Relaxed point defects in AlMg3Rh2 (Fd-3m)

Each is one defect in a periodic cell, named by the atoms that it adds and removes. Nearby atoms may have rearranged, and its site needn't be the most stable one. Unless it was free, the lattice is the bulk crystal's, which may come from another functional.

One Mg vacancy (Al16Mg47Rh32), relaxed in r2SCAN:
95
Lattice="0 11.6943 0 -11.6943 0 0 0 0 11.6943" pbc="T T T"
Al -5.887 0.035 0.035
Al -2.927 2.924 -0.001
Al -11.692 5.845 0.003
Al -8.77 8.765 0
Rh -3.355 0.431 0.431
Rh -5.363 2.486 0.438
Rh -9.206 6.272 0.446
Rh -11.252 8.323 0.437
Mg -7.333 4.304 0.885
Mg -1.465 10.227 0.866
Mg -0.882 1.462 1.462
Mg -10.235 3.775 1.471
Mg -4.397 4.97 1.46
Mg -6.721 7.309 1.462
Mg -2.057 7.309 1.462
Mg -4.397 9.648 1.464
Mg -10.235 10.843 1.452
Mg -7.333 10.314 2.038
Mg -1.465 4.39 2.058
Rh -5.363 0.438 2.486
Rh -3.355 2.492 2.492
Rh -11.252 6.294 2.487
Rh -9.206 8.346 2.478
Al -2.927 -0.001 2.924
Al -5.887 2.888 2.888
Al -8.77 5.853 2.924
Al -11.692 8.773 2.92
Rh -8.34 3.406 3.406
Rh -6.288 5.402 3.361
Rh -2.482 9.209 3.365
Rh -0.439 11.257 3.361
Mg -10.235 1.471 3.775
Mg -4.384 7.305 3.792
Mg -7.333 0.885 4.304
Mg -1.465 2.058 4.39
Mg -10.826 4.388 4.388
Mg -3.807 4.38 4.38
Mg -1.46 6.716 4.386
Mg -7.305 7.903 4.384
Mg -9.639 10.238 4.38
Mg -4.982 10.234 4.384
Mg -4.397 1.46 4.97
Mg -10.229 7.315 4.979
Rh -6.288 3.361 5.402
Rh -8.335 5.416 5.416
Rh -0.436 9.214 5.404
Rh -2.482 11.253 5.409
Al -11.692 0.003 5.845
Al -5.85 5.845 5.845
Al -2.92 8.771 5.847
Al -8.77 2.924 5.853
Rh -9.206 0.446 6.272
Rh -11.252 2.487 6.294
Rh -3.362 6.286 6.286
Rh -5.401 8.33 6.287
Mg -1.46 4.386 6.716
Mg -7.305 10.234 6.715
Mg -6.721 1.462 7.309
Mg -2.057 1.462 7.309
Mg -4.384 3.792 7.305
Mg -10.229 4.979 7.315
Mg -7.9 7.309 7.309
Mg -0.868 7.309 7.309
Mg -10.229 9.639 7.303
Mg -4.384 10.825 7.313
Mg -7.305 4.384 7.903
Mg -1.46 10.232 7.902
Rh -11.252 0.437 8.323
Rh -9.206 2.478 8.346
Rh -5.401 6.287 8.33
Rh -3.362 8.332 8.332
Al -8.77 0 8.765
Al -11.692 2.92 8.773
Al -2.92 5.847 8.771
Al -5.85 8.773 8.773
Rh -2.482 3.365 9.209
Rh -0.436 5.404 9.214
Rh -8.335 9.202 9.202
Rh -6.288 11.257 9.215
Mg -4.397 1.464 9.648
Mg -10.229 7.303 9.639
Mg -1.465 0.866 10.227
Mg -9.639 4.38 10.238
Mg -4.982 4.384 10.234
Mg -7.305 6.715 10.234
Mg -1.46 7.902 10.232
Mg -10.826 10.23 10.23
Mg -3.807 10.238 10.238
Mg -7.333 2.038 10.314
Mg -10.235 1.452 10.843
Mg -4.384 7.313 10.825
Rh -8.34 11.212 11.212
Rh -0.439 3.361 11.257
Rh -2.482 5.409 11.253
Rh -6.288 9.215 11.257
